Relaxed point defects in Sr3MoO6 (R-3)

Each is one defect in a periodic cell, named by the atoms that it adds and removes. Nearby atoms may have rearranged, and its site needn't be the most stable one. Unless it was free, the lattice is the bulk crystal's, which may come from another functional.

Sr in place of one Mo atom (Mo5O36Sr19, charge -3, atomic moments summing to 0.9 μB), relaxed in r2SCAN:
60
Lattice="4.909 -8.5026 0 -4.909 -8.5026 0 0 0 -11.4488" pbc="T T T"
O -0.983 -12.621 -10.656
O 1.603 -11.541 -10.655
O -0.627 -9.841 -10.653
O 3.361 -8.287 -10.321
O -3.952 -7.27 -10.321
O 0.585 -1.447 -10.321
Sr 0.942 -7.984 -9.997
Sr -2.481 -5.326 -9.995
Sr 1.535 -3.693 -9.995
Mo -0.002 -11.336 -9.564
Sr -0.949 -14.655 -9.131
Sr 3.345 -10.495 -9.132
Sr -2.403 -8.856 -9.134
O -0.955 -6.897 -8.935
O 1.541 -5.878 -8.933
O -0.592 -4.227 -8.935
O 0.664 -12.792 -8.524
O -1.593 -11.184 -8.52
O 0.926 -10.033 -8.522
Mo -0.003 -5.667 -7.758
O -0.807 -15.007 -6.868
O 3.582 -10.195 -6.868
O -2.78 -8.803 -6.868
O 0.579 -7.121 -6.684
O -1.55 -5.446 -6.681
O 0.964 -4.437 -6.685
Sr 0.915 -13.553 -6.142
Sr -2.381 -11.023 -6.136
Sr 1.459 -9.434 -6.142
Sr 4.907 -8.501 -5.724
Sr -1.463 -7.569 -5.307
Sr 2.377 -5.98 -5.313
Sr -0.919 -3.449 -5.306
O -0.968 -12.566 -4.763
O 1.546 -11.557 -4.767
O -0.583 -9.882 -4.764
O 2.776 -8.2 -4.58
O -3.586 -6.807 -4.58
O 0.803 -1.996 -4.58
Mo -0.001 -11.336 -3.69
O -0.93 -6.969 -2.926
O 1.589 -5.819 -2.929
O -0.668 -4.211 -2.924
O 0.588 -12.776 -2.513
O -1.544 -11.125 -2.515
O 0.951 -10.106 -2.513
Sr 2.399 -8.147 -2.313
Sr -3.349 -6.508 -2.316
Sr 0.945 -2.348 -2.317
Mo -0.002 -5.668 -1.884
Sr -1.538 -13.311 -1.453
Sr 2.478 -11.677 -1.452
Sr -0.945 -9.019 -1.451
O -0.589 -15.556 -1.127
O 3.948 -9.733 -1.127
O -3.365 -8.717 -1.127
O 0.624 -7.162 -0.795
O -1.606 -5.462 -0.793
O 0.979 -4.382 -0.793
Mo 4.907 -8.502 0.001

Mo in place of one O atom (Mo7O35Sr18, charge +2), loosely relaxed in r2SCAN:
60
Lattice="4.909 -8.5026 0 -4.909 -8.5026 0 0 0 -11.4488" pbc="T T T"
Mo 4.804 -8.623 -11.229
O -1.043 -12.406 -10.821
O 1.622 -11.637 -10.679
O -0.438 -9.755 -10.727
Sr 1.081 -7.923 -9.977
Sr 1.462 -3.675 -9.993
O 0.583 -1.409 -10.005
Sr -2.457 -5.453 -9.945
Mo 0.023 -11.298 -9.67
O 3.544 -8.351 -9.682
Sr -1.031 -14.381 -9.479
O -3.97 -7.294 -9.29
Sr -2.12 -8.904 -9.208
Sr 3.217 -10.741 -9.087
O -0.821 -6.946 -8.804
O -0.602 -4.307 -8.837
O 1.601 -5.823 -8.734
O 0.601 -12.8 -8.595
O -1.575 -11.167 -8.587
O 0.944 -10.03 -8.53
Mo 0.038 -16.925 -7.943
Mo 0.02 -5.68 -7.647
O 3.909 -9.835 -6.91
O -3.217 -8.782 -6.907
O -1.577 -5.438 -6.57
O 0.571 -7.093 -6.47
O 0.935 -4.396 -6.535
Sr 0.924 -13.567 -6.298
Sr -2.424 -11.008 -6.263
Sr 1.508 -9.346 -6.225
Mo -0.028 -16.954 -5.525
Sr -1.548 -7.575 -5.292
Sr -0.936 -3.396 -5.289
Sr 2.334 -5.903 -5.235
O -0.958 -12.561 -4.991
O 1.533 -11.532 -5
O -0.594 -9.864 -4.989
O 3.233 -8.148 -4.664
O -3.993 -7.067 -4.659
O 0.661 -1.537 -4.686
Mo -0.012 -11.309 -3.889
O -1.062 -6.902 -2.961
O 1.561 -5.87 -2.972
O -0.631 -4.11 -2.953
O 0.55 -12.775 -2.72
O -1.588 -11.062 -2.746
O 0.974 -10.067 -2.737
Sr 2.367 -8.1 -2.345
Sr -3.434 -6.521 -2.27
Sr 0.921 -2.274 -2.349
Mo -0.056 -5.629 -1.884
Sr -1.574 -13.219 -1.566
Sr 2.376 -11.701 -1.513
Sr -0.919 -9.017 -1.512
O 3.828 -9.65 -0.902
O 0.94 -4.327 -0.854
O 0.621 -7.115 -0.84
O -1.654 -5.457 -0.837
O -3.378 -8.636 -0.729
O -0.586 -15.421 -0.514

Mo in place of one O atom (Mo7O35Sr18, charge +4, atomic moments summing to 1.9 μB), loosely relaxed in r2SCAN:
60
Lattice="4.909 -8.5026 0 -4.909 -8.5026 0 0 0 -11.4488" pbc="T T T"
Mo -4.901 -8.493 -11.135
O -1.074 -12.558 -10.753
O 1.55 -11.693 -10.76
O -0.515 -9.833 -10.741
Sr 1.386 -3.669 -9.98
Sr 1.011 -7.892 -9.919
Sr -2.462 -5.463 -9.947
Mo -0.01 -11.367 -9.741
O -4.021 -7.373 -9.654
O 3.456 -8.285 -9.621
O 0.521 -1.347 -9.648
Sr 3.115 -10.748 -9.184
Sr -2.086 -8.938 -9.161
Sr -1.081 -14.348 -9.14
O -0.902 -6.937 -8.692
O 1.506 -5.779 -8.721
O -0.672 -4.28 -8.723
O 0.664 -12.777 -8.568
O -1.612 -11.242 -8.609
O 0.872 -10.045 -8.584
Mo 4.873 -8.521 -8.132
Mo -0.023 -5.656 -7.585
O -0.71 -15.581 -6.788
O 3.879 -9.737 -6.844
O -3.336 -8.868 -6.811
Sr -2.305 -11.123 -6.354
Sr 1.411 -9.432 -6.353
O 0.628 -7.11 -6.448
O -1.561 -5.467 -6.447
O 0.938 -4.402 -6.431
Sr 0.939 -13.547 -6.257
Mo -4.75 -8.437 -5.553
Sr -0.972 -3.38 -5.262
Sr -1.405 -7.56 -5.195
Sr 2.356 -5.924 -5.23
O -0.947 -12.593 -4.972
O 1.52 -11.514 -5.004
O -0.621 -9.896 -5.014
O -3.939 -7.107 -4.618
O -0.2 -1.155 -4.235
Mo -0.01 -11.314 -3.866
O -0.536 -4.19 -2.974
O -1.059 -6.943 -2.904
O 1.629 -6.04 -2.932
O -1.609 -11.067 -2.765
O 0.567 -12.781 -2.72
O 0.989 -10.071 -2.744
Sr -3.387 -6.518 -2.218
Sr 0.884 -2.294 -2.227
Sr 2.426 -8.171 -2.094
Mo -0.006 -5.679 -1.868
Sr -1.557 -13.238 -1.553
Sr 2.436 -11.718 -1.551
Sr -0.907 -9.049 -1.515
O 0.979 -4.371 -0.855
O 0.635 -7.176 -0.791
O -1.602 -5.463 -0.821
O -3.351 -8.727 -0.654
O -0.613 -15.534 -0.633
O 3.906 -9.766 -0.578

Mo in place of one O atom (Mo7O35Sr18, charge +6, atomic moments summing to 1.8 μB), loosely relaxed in r2SCAN:
60
Lattice="4.909 -8.5026 0 -4.909 -8.5026 0 0 0 -11.4488" pbc="T T T"
Mo -4.611 -8.488 -11.429
O 1.528 -11.447 -10.687
O -1.024 -12.408 -10.562
O -0.68 -9.681 -10.575
Sr 0.854 -7.694 -10.263
O -3.853 -7.233 -10.233
Sr -2.404 -5.274 -10.055
O 0.737 -1.294 -10.115
Sr 1.545 -3.566 -10.033
Mo -0.02 -11.151 -9.706
Sr 3.376 -10.464 -9.469
O 3.266 -8.034 -9.357
Sr -0.725 -14.373 -9.154
Sr -2.402 -8.694 -8.8
O -0.872 -6.792 -8.767
O -0.507 -4.112 -8.757
O 1.306 -9.483 -8.638
O 1.664 -6.023 -8.575
O 0.82 -12.515 -8.396
O -1.234 -10.841 -8.241
Mo 2.477 -8.049 -7.673
Mo 0.016 -5.49 -7.734
O 3.989 -7.006 -6.883
Sr 0.878 -10.609 -6.653
O 3.411 -9.529 -6.721
O 1.136 -7.551 -6.517
O -1.36 -5.642 -6.484
O 0.995 -4.511 -6.472
O -3.329 -8.324 -6.376
Sr 1.003 -13.918 -6.222
Sr -2.461 -11.042 -5.987
Mo 4.819 -8.594 -5.626
Sr -0.988 -7.735 -5.228
Sr -0.976 -3.54 -5.193
O -0.835 -12.639 -5.059
Sr 2.504 -5.906 -5.103
O 1.596 -11.948 -4.787
O -0.55 -10.035 -4.848
O 0.491 -1.652 -4.703
O 4.312 -7.639 -4.189
Mo 0.039 -11.515 -3.712
O -1.102 -6.942 -3.025
O 1.597 -5.888 -2.939
O -0.591 -4.209 -2.941
O -1.586 -11.282 -2.709
O 1.039 -10.218 -2.739
O 0.515 -12.884 -2.493
Sr -3.397 -6.541 -2.374
Sr 0.935 -2.429 -2.354
Sr 2.549 -8.216 -2.315
Mo -0.032 -5.733 -1.923
Sr -0.884 -9.13 -1.61
Sr 2.491 -11.74 -1.499
Sr -1.604 -13.368 -1.404
O -3.338 -8.765 -1.203
O 0.63 -7.316 -1.076
O -0.616 -15.591 -0.803
O -1.631 -5.551 -0.849
O 0.908 -4.501 -0.717
O 3.892 -9.693 -0.617

Mo in place of one O atom (Mo7O35Sr18, charge +8), loosely relaxed in r2SCAN:
60
Lattice="4.909 -8.5026 0 -4.909 -8.5026 0 0 0 -11.4488" pbc="T T T"
Mo -4.614 -8.54 -11.445
O -1.044 -12.457 -10.678
O 1.565 -11.362 -10.627
O -0.576 -9.674 -10.542
Sr 0.907 -7.672 -10.365
O -3.77 -7.279 -10.288
Sr -2.329 -5.286 -10.052
O 0.718 -1.328 -10.102
Sr 1.524 -3.626 -10
Mo -0.069 -11.258 -9.781
Sr -0.606 -14.42 -9.293
Sr 3.4 -10.439 -9.328
O 3.267 -8 -9.323
Sr -2.334 -8.719 -8.882
O -0.772 -6.814 -8.774
O -0.503 -4.162 -8.706
O 1.779 -6.113 -8.561
O 0.809 -12.517 -8.469
O -1.232 -10.889 -8.307
O 1.378 -9.199 -8.339
Mo 2.4 -7.824 -7.7
Mo -0.019 -5.536 -7.64
O 3.937 -7.016 -6.871
Sr 0.838 -10.711 -6.663
O 3.362 -9.413 -6.593
O 1.068 -7.264 -6.517
O -1.399 -5.665 -6.46
O 1.004 -4.47 -6.507
O -3.448 -8.315 -6.439
Sr 0.961 -13.928 -6.167
Sr -2.439 -11.027 -6.033
Mo 4.804 -8.636 -5.639
O -0.813 -12.585 -5.157
Sr -0.926 -7.736 -5.152
Sr 2.517 -5.809 -5.063
Sr -0.997 -3.607 -5.127
O -0.543 -10.018 -4.89
O 1.607 -11.954 -4.787
O 0.368 -1.59 -4.718
O -0.4 -15.996 -4.312
Mo 0.038 -11.504 -3.718
O -1.154 -6.95 -2.994
O 1.561 -5.921 -2.964
O -0.594 -4.219 -2.911
O -1.617 -11.31 -2.785
O 1.014 -10.222 -2.75
O 0.488 -12.891 -2.533
Sr 2.535 -8.242 -2.328
Sr -3.41 -6.54 -2.316
Sr 0.928 -2.509 -2.25
Mo -0.06 -5.768 -1.917
Sr -0.921 -9.164 -1.603
Sr -1.633 -13.421 -1.465
Sr 2.462 -11.747 -1.469
O -3.365 -8.81 -1.239
O 0.62 -7.376 -1.137
O -1.628 -5.556 -0.832
O -0.654 -15.623 -0.743
O 0.916 -4.581 -0.689
O 3.896 -9.733 -0.634

Mo in place of one O atom (Mo7O35Sr18, charge +3, atomic moments summing to 0.9 μB), loosely relaxed in r2SCAN:
60
Lattice="4.909 -8.5026 0 -4.909 -8.5026 0 0 0 -11.4488" pbc="T T T"
Mo 4.828 -8.627 -11.245
O -1.037 -12.422 -10.82
O 1.627 -11.632 -10.686
O -0.442 -9.764 -10.736
Sr 1.084 -7.921 -9.974
Sr 1.466 -3.687 -9.988
O 0.581 -1.41 -10.03
Sr -2.442 -5.454 -9.937
Mo 0.026 -11.304 -9.685
O 3.557 -8.356 -9.695
Sr -1.022 -14.385 -9.46
O -3.949 -7.313 -9.305
Sr -2.088 -8.898 -9.2
Sr 3.196 -10.747 -9.086
O -0.809 -6.941 -8.793
O -0.597 -4.298 -8.82
O 1.608 -5.823 -8.723
O 0.609 -12.802 -8.609
O -1.575 -11.162 -8.598
O 0.936 -10.033 -8.534
Mo 0.054 -16.902 -7.958
Mo 0.03 -5.675 -7.642
O 3.884 -9.73 -6.926
O -3.24 -8.711 -6.88
O -1.577 -5.444 -6.566
O 0.584 -7.083 -6.455
O 0.934 -4.388 -6.521
Sr 0.917 -13.541 -6.326
Sr -2.407 -11.007 -6.294
Sr 1.475 -9.351 -6.232
Mo -0.003 -16.99 -5.46
Sr -1.519 -7.559 -5.283
Sr -0.961 -3.434 -5.284
Sr 2.332 -5.888 -5.217
O -0.961 -12.555 -5.009
O 1.523 -11.53 -5.013
O -0.611 -9.863 -4.991
O 3.263 -8.156 -4.656
O -4.015 -7.073 -4.676
O 0.634 -1.56 -4.713
Mo -0.022 -11.309 -3.895
O -1.072 -6.903 -2.954
O 1.556 -5.878 -2.962
O -0.632 -4.12 -2.958
O 0.544 -12.778 -2.731
O -1.597 -11.071 -2.75
O 0.964 -10.069 -2.747
Sr 2.35 -8.106 -2.334
Sr -3.417 -6.503 -2.27
Sr 0.918 -2.317 -2.34
Mo -0.057 -5.637 -1.871
Sr -1.572 -13.225 -1.564
Sr 2.372 -11.697 -1.522
Sr -0.92 -9.026 -1.521
O 3.851 -9.658 -0.906
O 0.938 -4.331 -0.852
O 0.613 -7.122 -0.836
O -1.661 -5.455 -0.836
O -3.385 -8.617 -0.726
O -0.598 -15.451 -0.477

Mo in place of one O atom (Mo7O35Sr18, charge +5, atomic moments summing to 0.9 μB), loosely relaxed in r2SCAN:
60
Lattice="4.909 -8.5026 0 -4.909 -8.5026 0 0 0 -11.4488" pbc="T T T"
Mo -4.815 -8.522 -11.135
O -1.111 -12.554 -10.765
O 1.503 -11.693 -10.809
O -0.567 -9.83 -10.746
Sr 1.369 -3.674 -9.985
Sr 0.992 -7.882 -9.908
Sr -2.47 -5.476 -9.948
Mo -0.041 -11.365 -9.771
O 0.486 -1.34 -9.654
O -4.033 -7.421 -9.602
O 3.401 -8.282 -9.364
Sr 3.067 -10.792 -9.245
Sr -1.097 -14.314 -9.145
Sr -2.059 -8.952 -9.092
O -0.909 -6.934 -8.693
O 1.491 -5.768 -8.733
O -0.688 -4.277 -8.724
O 0.67 -12.774 -8.604
O -1.627 -11.268 -8.602
O 0.845 -10.048 -8.613
Mo 4.802 -8.56 -8.098
Mo -0.024 -5.651 -7.589
O 3.884 -9.756 -6.901
O -3.333 -8.817 -6.871
O -0.717 -15.594 -6.795
O 0.637 -7.108 -6.461
O -1.567 -5.476 -6.451
Sr 1.397 -9.434 -6.386
O 0.929 -4.397 -6.434
Sr 0.938 -13.519 -6.299
Sr -2.316 -11.125 -6.338
Mo -4.698 -8.41 -5.558
Sr -0.983 -3.422 -5.256
Sr -1.367 -7.544 -5.185
Sr 2.346 -5.913 -5.222
O -0.937 -12.589 -4.98
O 1.525 -11.502 -5.024
O -0.621 -9.892 -5.021
O -3.944 -7.077 -4.627
O -0.009 -1.227 -4.347
Mo 0.004 -11.31 -3.888
O -0.534 -4.193 -2.976
O -1.054 -6.935 -2.897
O 1.641 -6.046 -2.915
O -1.591 -11.074 -2.768
O 1.008 -10.059 -2.759
O 0.587 -12.773 -2.731
Sr 0.928 -2.345 -2.272
Sr -3.346 -6.469 -2.24
Sr 2.4 -8.153 -2.044
Mo 0.001 -5.674 -1.852
Sr -1.535 -13.232 -1.559
Sr 2.445 -11.703 -1.567
Sr -0.887 -9.059 -1.534
O 0.99 -4.365 -0.863
O 0.62 -7.17 -0.776
O -1.596 -5.449 -0.814
O -3.359 -8.723 -0.709
O 3.898 -9.741 -0.483
O -0.632 -15.536 -0.446

Mo in place of one O atom (Mo7O35Sr18, charge +7, atomic moments summing to 0.9 μB), loosely relaxed in r2SCAN:
60
Lattice="4.909 -8.5026 0 -4.909 -8.5026 0 0 0 -11.4488" pbc="T T T"
Mo -4.623 -8.509 -11.43
O 1.532 -11.434 -10.678
O -1.033 -12.462 -10.603
O -0.635 -9.699 -10.567
Sr 0.908 -7.701 -10.292
O -3.824 -7.251 -10.258
O 0.732 -1.316 -10.12
Sr -2.364 -5.29 -10.043
Sr 1.532 -3.607 -10.023
Mo -0.048 -11.225 -9.747
Sr 3.381 -10.473 -9.437
O 3.31 -8.051 -9.31
Sr -0.685 -14.41 -9.162
Sr -2.353 -8.714 -8.868
O -0.822 -6.816 -8.78
O -0.489 -4.147 -8.731
O 1.719 -6.05 -8.576
O 1.35 -9.391 -8.543
O 0.821 -12.507 -8.421
O -1.244 -10.874 -8.277
Mo 2.428 -8 -7.671
Mo 0.037 -5.533 -7.707
O 4.01 -7.058 -6.814
Sr 0.838 -10.632 -6.66
O 3.38 -9.448 -6.596
O 1.102 -7.397 -6.524
O -1.366 -5.669 -6.492
O 0.996 -4.498 -6.467
O -3.368 -8.276 -6.373
Sr 1.01 -13.878 -6.2
Sr -2.458 -11.047 -6.029
Mo 4.839 -8.57 -5.639
Sr -0.938 -7.711 -5.181
Sr -0.996 -3.598 -5.183
O -0.826 -12.6 -5.121
Sr 2.519 -5.858 -5.09
O -0.58 -10.015 -4.867
O 1.596 -11.921 -4.784
O 0.363 -1.601 -4.775
O -0.379 -16.024 -4.238
Mo 0.021 -11.494 -3.718
O -1.135 -6.942 -2.998
O 1.579 -5.923 -2.955
O -0.591 -4.216 -2.941
O -1.62 -11.29 -2.747
O 1.007 -10.207 -2.744
O 0.486 -12.879 -2.524
Sr 2.527 -8.222 -2.307
Sr -3.41 -6.532 -2.337
Sr 0.913 -2.465 -2.297
Mo -0.049 -5.747 -1.919
Sr -0.915 -9.137 -1.595
Sr 2.468 -11.742 -1.502
Sr -1.624 -13.392 -1.432
O -3.365 -8.779 -1.22
O 0.618 -7.335 -1.088
O -0.655 -15.61 -0.775
O -1.625 -5.537 -0.838
O 0.914 -4.517 -0.726
O 3.884 -9.716 -0.628

Mo in place of one Sr atom (Mo7O36Sr17, charge +4), loosely relaxed in r2SCAN:
60
Lattice="4.909 -8.5026 0 -4.909 -8.5026 0 0 0 -11.4488" pbc="T T T"
O -0.597 -10.085 -10.655
O -1.046 -13.238 -10.498
O 1.627 -11.589 -10.509
O 0.611 -1.316 -10.27
O 0.713 -15.545 -10.104
O 3.407 -7.931 -10.086
Sr -2.445 -5.342 -10.06
Sr 0.98 -7.904 -10.032
Sr 1.6 -3.759 -9.979
Mo 0.111 -11.274 -9.419
Mo -0.966 -14.691 -9.27
Sr 3.499 -10.392 -9.064
Sr -2.476 -8.794 -9.049
O 2.137 -5.964 -8.998
O -0.884 -6.87 -8.817
O -0.514 -4.276 -8.793
O 0.433 -13.047 -8.634
O -1.548 -11.159 -8.499
O 1.035 -10.108 -8.392
O -0.689 -15.107 -7.554
Mo -0.229 -5.644 -7.515
O 3.971 -9.816 -6.703
O -3.357 -8.821 -6.744
O 0.556 -7.096 -6.616
O 0.895 -4.469 -6.579
O -1.676 -5.467 -6.483
Sr 0.795 -13.589 -6.269
Sr -2.392 -11.093 -6.209
Sr 1.539 -9.382 -6.078
Mo 0.096 -0.254 -5.54
Sr 2.416 -5.979 -5.327
Sr -1.532 -7.692 -5.238
Sr -0.986 -3.457 -5.124
O 1.522 -11.592 -4.985
O -0.61 -9.915 -4.981
O -0.991 -12.602 -4.924
O 3.358 -8.194 -4.78
O -4.014 -7.203 -4.826
O 0.637 -1.57 -4.459
Mo -0.014 -11.352 -3.813
O -0.997 -6.927 -3.012
O 1.559 -5.869 -3.02
O -0.612 -4.083 -2.87
O 0.993 -10.084 -2.758
O 0.58 -12.765 -2.67
O -1.555 -11.099 -2.681
Sr -3.375 -6.497 -2.454
Sr 2.439 -8.118 -2.401
Sr 0.953 -2.358 -2.119
Mo -0.014 -5.672 -1.895
Sr -1.543 -13.313 -1.495
Sr -0.884 -9.033 -1.506
Sr 2.399 -11.668 -1.432
O -0.553 -15.56 -1.16
O -3.315 -8.581 -0.962
O 3.83 -9.629 -0.854
O 0.624 -7.181 -0.867
O -1.638 -5.487 -0.885
O 0.996 -4.431 -0.794
Mo 0.031 -16.921 -0.015

Mo in place of one Sr atom (Mo7O36Sr17, charge +3, atomic moments summing to 0.9 μB), loosely relaxed in r2SCAN:
60
Lattice="4.909 -8.5026 0 -4.909 -8.5026 0 0 0 -11.4488" pbc="T T T"
O 1.526 -11.481 -10.605
O -0.628 -9.908 -10.629
O -1.113 -13.489 -10.352
O 0.584 -1.403 -10.324
O 0.614 -15.663 -10.062
O 3.261 -8.101 -10.116
Sr 0.828 -7.852 -10.122
Sr -2.594 -5.303 -9.998
Sr 1.61 -3.79 -9.939
Mo 0.186 -11.069 -9.329
Mo 3.687 -6.433 -9.238
Sr 3.487 -10.424 -9.066
Sr -2.526 -8.808 -9.097
O -0.996 -6.881 -8.821
O 1.781 -6.001 -8.84
O -0.531 -4.282 -8.85
O -1.531 -11.097 -8.525
O 0.77 -12.541 -8.405
O 1.071 -9.78 -8.448
Mo -0.089 -5.687 -7.628
O -0.767 -15.075 -7.516
O 3.989 -9.841 -6.693
O -3.354 -8.829 -6.749
O 0.582 -7.121 -6.583
O 0.937 -4.441 -6.591
O -1.567 -5.481 -6.542
Sr 0.867 -13.632 -6.269
Sr -2.349 -11.098 -6.232
Sr 1.57 -9.394 -6.061
Mo 0.119 -0.281 -5.528
Sr -1.493 -7.666 -5.294
Sr 2.433 -5.972 -5.346
Sr -0.932 -3.518 -5.182
O 1.557 -11.623 -4.96
O -0.59 -9.926 -4.967
O -0.946 -12.614 -4.944
O 3.383 -8.201 -4.78
O -3.979 -7.235 -4.804
O 0.666 -1.6 -4.458
Mo 0.009 -11.378 -3.816
O -1.003 -6.895 -3.043
O 1.592 -5.837 -3.021
O -0.599 -4.089 -2.883
O 1.014 -10.095 -2.772
O -1.534 -11.136 -2.674
O 0.587 -12.786 -2.647
Sr 2.461 -8.118 -2.415
Sr -3.359 -6.509 -2.44
Sr 0.968 -2.376 -2.113
Mo -0.007 -5.665 -1.91
Sr -0.876 -9.053 -1.533
Sr -1.526 -13.323 -1.43
Sr 2.425 -11.666 -1.446
O -0.549 -15.565 -1.152
O 3.874 -9.649 -0.955
O -3.29 -8.593 -0.966
O 0.641 -7.202 -0.958
O -1.609 -5.488 -0.846
O 1.011 -4.444 -0.785
Mo -4.866 -8.445 -0.025

One Sr vacancy (Mo16O96Sr47, charge -2), relaxed in r2SCAN:
159
Lattice="9.818 5.6684 7.6325 -9.818 5.6684 7.6325 0 -11.3368 7.6325" pbc="T T T"
Mo 0.006 -5.654 3.829
Mo -4.905 2.845 3.836
O -0.983 -1.325 4.698
O 1.617 -0.202 4.664
O -0.639 1.431 4.738
O 0.975 -4.423 4.945
O 3.31 3.073 4.934
O -4.341 1.37 4.982
Sr 0.835 3.353 5.159
Sr 2.451 -2.456 5.302
Sr -3.367 -0.882 5.312
Mo -0.011 0.013 5.727
Sr -2.466 2.468 6.143
Sr -0.899 -3.371 6.23
Sr 3.358 0.909 6.172
O -3.352 -3.049 6.524
O 4.33 -1.348 6.515
O -0.975 4.427 6.508
O 0.659 -1.505 6.799
O -1.613 0.182 6.847
O 0.998 1.29 6.82
Mo -0.02 -11.297 7.631
Mo 4.914 -2.799 7.646
Mo -4.891 -2.838 7.659
O -0.921 -6.637 8.339
O 1.652 -5.776 8.456
O -0.622 -3.964 8.549
O -5.898 1.561 8.483
O 3.935 1.584 8.486
O -3.31 2.63 8.481
O 6.525 2.634 8.487
O -5.535 4.344 8.491
O 4.322 4.371 8.498
O 1.037 -10.148 8.617
O 8.251 5.789 8.623
O -9.223 4.202 8.731
O -1.568 5.898 8.746
O -4.301 -4.293 8.771
O 3.387 -2.562 8.776
O -3.944 -1.585 8.781
O 5.896 -1.569 8.775
O 0.585 4.241 8.779
Sr 2.294 -8.118 9.128
Sr 0.943 -2.205 9.111
Sr -2.446 0.371 9.12
Sr 7.382 0.377 9.109
Sr -8.296 1.965 9.092
Sr 1.531 1.98 9.099
Sr -4.014 6.228 9.109
Sr 5.926 6.282 9.149
Sr -3.262 -6.611 9.185
Mo 0.013 -5.569 9.54
Mo -4.917 2.851 9.547
Mo 4.933 2.87 9.555
Sr 3.367 -4.748 9.981
Sr -2.441 -3.147 10.003
Sr -5.832 -0.527 9.996
Sr 4.006 -0.499 10.007
Sr -1.533 3.746 9.983
Sr 8.336 3.76 10.002
Sr -7.42 5.335 9.982
Sr 2.465 5.346 9.989
O 4.282 -7.04 10.301
O -8.26 -0.205 10.318
O -0.579 1.496 10.347
O 9.241 1.468 10.327
O -5.924 7.296 10.307
O 3.926 7.275 10.336
O -3.417 -8.698 10.399
O -0.964 -1.177 10.369
O 1.572 -0.151 10.375
O 0.684 -6.921 10.626
O -1.593 -5.384 10.632
O 1.043 -4.212 10.583
O -4.297 1.352 10.624
O 5.536 1.362 10.634
O -6.518 3.06 10.615
O 3.317 3.076 10.622
O -3.92 4.134 10.614
O 5.924 4.137 10.623
Mo 4.857 -8.48 11.432
Mo 0.004 0.043 11.482
O -5.89 -4.085 12.293
O 3.928 -4.11 12.315
O -3.303 -3.028 12.32
O 6.51 -3.035 12.304
O -5.524 -1.31 12.305
O 4.307 -1.315 12.314
O -1 4.384 12.301
O 1.599 5.453 12.292
O -0.63 7.149 12.271
O -3.967 -7.253 12.632
O 5.827 -7.25 12.567
O -9.221 -1.443 12.575
O 0.589 -1.418 12.604
O 8.276 0.219 12.58
O -1.552 0.258 12.612
O 0.961 1.272 12.629
O -4.353 7.071 12.561
O 3.337 8.719 12.61
Sr -2.47 -5.316 12.926
Sr 7.37 -5.331 12.928
Sr -8.292 -3.735 12.929
Sr 1.515 -3.709 12.893
Sr -3.986 0.564 12.936
Sr 2.472 3.197 12.932
Sr -3.391 4.815 12.918
Sr 0.913 9.056 12.907
Sr 5.852 0.539 12.951
Mo -4.92 -2.816 13.382
Mo 4.916 -2.83 13.385
Mo -0.006 5.68 13.357
Sr -5.875 -6.206 13.812
Sr 3.968 -6.199 13.82
Sr 8.309 -1.961 13.826
Sr -1.53 -1.932 13.799
Sr -7.364 -0.328 13.817
Sr 2.457 -0.336 13.809
Sr -0.93 2.326 13.821
Sr 3.379 6.566 13.802
Sr -2.464 8.189 13.789
O -8.279 -5.906 14.039
O -0.964 10.085 14.044
O 1.525 -5.907 14.109
O -0.595 -4.209 14.134
O 9.222 -4.207 14.072
O -3.355 2.653 14.139
O -5.868 1.632 14.154
O 3.95 1.604 14.155
O 4.328 4.29 14.162
O -4.307 -4.313 14.44
O 3.295 -2.605 14.429
O -3.916 -1.522 14.436
O 0.616 4.182 14.434
O -1.614 5.901 14.425
O 0.975 6.948 14.424
O 5.52 -4.323 14.45
O -6.512 -2.594 14.45
O 5.909 -1.564 14.468
Mo 0.001 -5.672 15.25
O -1.008 -1.265 16.102
O 1.602 -0.204 16.106
O -0.618 1.517 16.117
O 0.966 -4.424 16.373
O -4.309 1.411 16.399
O 3.367 3.051 16.419
Sr 2.474 -2.477 16.744
Sr -3.404 -0.87 16.74
Sr 0.933 3.38 16.744
Mo -0.003 0.008 17.178
Sr -0.937 -3.367 17.596
Sr 3.401 0.883 17.624
Sr -2.454 2.504 17.634
O -3.383 -3.035 17.949
O 4.316 -1.355 17.98
O -0.958 4.447 17.95
O 0.606 -1.499 18.216
O -1.608 0.224 18.24
O 0.992 1.283 18.24
